Relaxed structures from a DFT study of these cases:
- a parallel bilayer of MoSe2 in AbA BcB stacking; under a vertical pressure of 2 GPa, sites lettered from the bottom, anions in capitals
- a parallel bilayer of MoSe2 midway between AbA BcB and AbA CaC stacking; under a vertical pressure of 2 GPa, sites lettered from the bottom, anions in capitals
- a parallel bilayer of MoSe2 in AbA AbA stacking; under a vertical pressure of 2 GPa, sites lettered from the bottom, anions in capitals
- a parallel bilayer of MoSe2 sliding from AbA BcB to AbA CaC stacking; under a vertical pressure of 2 GPa, sites lettered from the bottom, anions in capitals
- a parallel bilayer of MoSe2 with its upper layer shifted 1/6 of the cell's long diagonal from AbA AbA stacking; under a vertical pressure of 2 GPa, sites lettered from the bottom, anions in capitals
- a parallel bilayer of MoSe2 with its upper layer shifted 5/12 of the cell's long diagonal from AbA AbA stacking; under a vertical pressure of 2 GPa, sites lettered from the bottom, anions in capitals

They can include metastable forms, forms that only their symmetry keeps from distorting, and reference structures, such as a clean host or a free molecule. Many lattices were held, and may come from another functional.

A free-standing sheet (2 Mo and 4 Se atoms), relaxed in r2SCAN+rVV10 under a vertical pressure of 2 GPa:
6
Lattice="2.8598 -1.6511 0 2.8598 1.6511 0 0 0 24" pbc="T T F"
Se 0 0 6.888
Mo 1.907 0 8.542
Se 0 0 10.198
Se 0 0 13.802
Mo 1.907 0 15.458
Se 0 0 17.112

A free-standing sheet (2 Mo and 4 Se atoms), relaxed in r2SCAN+rVV10 with the layers' lateral shift held under a vertical pressure of 2 GPa:
6
Lattice="2.8598 -1.6511 0 2.8598 1.6511 0 0 0 24" pbc="T T F"
Se 0.005 0 7.009
Mo 1.907 0 8.662
Se 5.713 0 10.319
Se 0.959 0 13.682
Mo 2.859 0 15.337
Se 0.948 0 16.991

A free-standing sheet (2 Mo and 4 Se atoms), relaxed in r2SCAN+rVV10 under a vertical pressure of 2 GPa:
6
Lattice="2.8598 -1.6511 0 2.8598 1.6511 0 0 0 24" pbc="T T F"
Se 0 0 7.174
Mo 1.907 0 8.827
Se 0 0 10.483
Se 1.907 0 13.517
Mo 3.813 0 15.172
Se 1.907 0 16.826

A free-standing sheet (2 Mo and 4 Se atoms), relaxed in r2SCAN+rVV10 with the layers' lateral shift held under a vertical pressure of 2 GPa:
6
Lattice="2.8598 -1.6511 0 2.8598 1.6511 0 0 0 24" pbc="T T F"
Se 5.717 0 7.145
Mo 1.906 0 8.799
Se 0.002 0 10.455
Se 2.381 0 13.546
Mo 4.29 0 15.201
Se 2.385 0 16.855

A free-standing sheet (2 Mo and 4 Se atoms), relaxed in r2SCAN+rVV10 with the layers' lateral shift held under a vertical pressure of 2 GPa:
6
Lattice="2.8598 -1.6511 0 2.8598 1.6511 0 0 0 24" pbc="T T F"
Se 0 0 7.124
Mo 1.907 0 8.778
Se 0 0 10.433
Se 2.86 0 13.567
Mo 4.767 0 15.222
Se 2.859 0 16.876

A free-standing sheet (2 Mo and 4 Se atoms), relaxed in rev-vdW-DF2 under a vertical pressure of 2 GPa:
6
Lattice="2.8525 -1.6469 0 2.8525 1.6469 0 0 0 24" pbc="T T F"
Se 0 0 6.882
Mo 1.902 0 8.553
Se 0 0 10.227
Se 0 0 13.773
Mo 1.902 0 15.447
Se 0 0 17.118

A free-standing sheet (2 Mo and 4 Se atoms), relaxed in rev-vdW-DF2 with the layers' lateral shift held under a vertical pressure of 2 GPa:
6
Lattice="2.8525 -1.6469 0 2.8525 1.6469 0 0 0 24" pbc="T T F"
Se 0.006 0 7.004
Mo 1.902 0 8.675
Se 5.698 0 10.349
Se 0.957 0 13.651
Mo 2.852 0 15.325
Se 0.945 0 16.996

A free-standing sheet (2 Mo and 4 Se atoms), relaxed in rev-vdW-DF2 under a vertical pressure of 2 GPa:
6
Lattice="2.8525 -1.6469 0 2.8525 1.6469 0 0 0 24" pbc="T T F"
Se 0 0 7.182
Mo 1.902 0 8.852
Se 0 0 10.527
Se 1.902 0 13.474
Mo 3.803 0 15.146
Se 1.902 0 16.818

A free-standing sheet (2 Mo and 4 Se atoms), relaxed in rev-vdW-DF2 with the layers' lateral shift held under a vertical pressure of 2 GPa:
6
Lattice="2.8525 -1.6469 0 2.8525 1.6469 0 0 0 24" pbc="T T F"
Se 5.702 0 7.15
Mo 1.902 0 8.821
Se 0.003 0 10.495
Se 2.375 0 13.505
Mo 4.279 0 15.178
Se 2.379 0 16.85

A free-standing sheet (2 Mo and 4 Se atoms), relaxed in rev-vdW-DF2 with the layers' lateral shift held under a vertical pressure of 2 GPa:
6
Lattice="2.8525 -1.6469 0 2.8525 1.6469 0 0 0 24" pbc="T T F"
Se 5.704 0 7.126
Mo 1.902 0 8.797
Se 0.001 0 10.471
Se 2.853 0 13.529
Mo 4.754 0 15.203
Se 2.852 0 16.874

A free-standing sheet (2 Mo and 4 Se atoms), relaxed in optB86b-vdW under a vertical pressure of 2 GPa:
6
Lattice="2.8502 -1.6456 0 2.8502 1.6456 0 0 0 24" pbc="T T F"
Se 0 0 6.877
Mo 1.9 0 8.549
Se 0 0 10.224
Se 0 0 13.776
Mo 1.9 0 15.451
Se 0 0 17.123

A free-standing sheet (2 Mo and 4 Se atoms), relaxed in optB86b-vdW with the layers' lateral shift held under a vertical pressure of 2 GPa:
6
Lattice="2.8502 -1.6456 0 2.8502 1.6456 0 0 0 24" pbc="T T F"
Se 0.006 0 6.999
Mo 1.901 0 8.671
Se 5.694 0 10.346
Se 0.956 0 13.654
Mo 2.849 0 15.329
Se 0.945 0 17.001

A free-standing sheet (2 Mo and 4 Se atoms), relaxed in optB86b-vdW under a vertical pressure of 2 GPa:
6
Lattice="2.8502 -1.6456 0 2.8502 1.6456 0 0 0 24" pbc="T T F"
Se 0 0 7.177
Mo 1.9 0 8.847
Se 0 0 10.523
Se 1.9 0 13.478
Mo 3.8 0 15.151
Se 1.9 0 16.823

A free-standing sheet (2 Mo and 4 Se atoms), relaxed in optB86b-vdW with the layers' lateral shift held under a vertical pressure of 2 GPa:
6
Lattice="2.8502 -1.6456 0 2.8502 1.6456 0 0 0 24" pbc="T T F"
Se 5.698 0 7.145
Mo 1.9 0 8.816
Se 0.003 0 10.491
Se 2.373 0 13.509
Mo 4.276 0 15.183
Se 2.377 0 16.855

A free-standing sheet (2 Mo and 4 Se atoms), relaxed in optB86b-vdW with the layers' lateral shift held under a vertical pressure of 2 GPa:
6
Lattice="2.8502 -1.6456 0 2.8502 1.6456 0 0 0 24" pbc="T T F"
Se 5.7 0 7.121
Mo 1.9 0 8.792
Se 0.001 0 10.467
Se 2.851 0 13.533
Mo 4.75 0 15.208
Se 2.849 0 16.879

A free-standing sheet (2 Mo and 4 Se atoms), relaxed in LDA under a vertical pressure of 2 GPa:
6
Lattice="2.8095 -1.6221 0 2.8095 1.6221 0 0 0 24" pbc="T T F"
Se 0 0 6.926
Mo 1.873 0 8.582
Se 0 0 10.24
Se 0 0 13.76
Mo 1.873 0 15.418
Se 0 0 17.074

A free-standing sheet (2 Mo and 4 Se atoms), relaxed in LDA with the layers' lateral shift held under a vertical pressure of 2 GPa:
6
Lattice="2.8095 -1.6221 0 2.8095 1.6221 0 0 0 24" pbc="T T F"
Se 0.006 0 7.06
Mo 1.874 0 8.715
Se 5.613 0 10.374
Se 0.942 0 13.626
Mo 2.809 0 15.284
Se 0.931 0 16.94

A free-standing sheet (2 Mo and 4 Se atoms), relaxed in LDA under a vertical pressure of 2 GPa:
6
Lattice="2.8095 -1.6221 0 2.8095 1.6221 0 0 0 24" pbc="T T F"
Se 0 0 7.262
Mo 1.873 0 8.916
Se 0 0 10.576
Se 1.873 0 13.425
Mo 3.746 0 15.082
Se 1.873 0 16.738

A free-standing sheet (2 Mo and 4 Se atoms), relaxed in LDA with the layers' lateral shift held under a vertical pressure of 2 GPa:
6
Lattice="2.8095 -1.6221 0 2.8095 1.6221 0 0 0 24" pbc="T T F"
Se 5.616 0 7.227
Mo 1.873 0 8.881
Se 0.003 0 10.541
Se 2.339 0 13.46
Mo 4.215 0 15.118
Se 2.343 0 16.773

A free-standing sheet (2 Mo and 4 Se atoms), relaxed in LDA with the layers' lateral shift held under a vertical pressure of 2 GPa:
6
Lattice="2.8095 -1.6221 0 2.8095 1.6221 0 0 0 24" pbc="T T F"
Se 5.618 0 7.199
Mo 1.873 0 8.854
Se 0.001 0 10.512
Se 2.81 0 13.488
Mo 4.683 0 15.146
Se 2.809 0 16.801

A free-standing sheet (2 Mo and 4 Se atoms), relaxed in r2SCAN+rVV10 with the layers' lateral shift held under a vertical pressure of 2 GPa:
6
Lattice="2.8598 -1.6511 0 2.8598 1.6511 0 0 0 24" pbc="T T F"
Se 2.859 1.645 7.074
Mo 1.907 -0.001 8.728
Se 2.86 -1.644 10.384
Se 2.86 0.406 13.616
Mo 4.766 0.414 15.272
Se 2.859 0.419 16.926
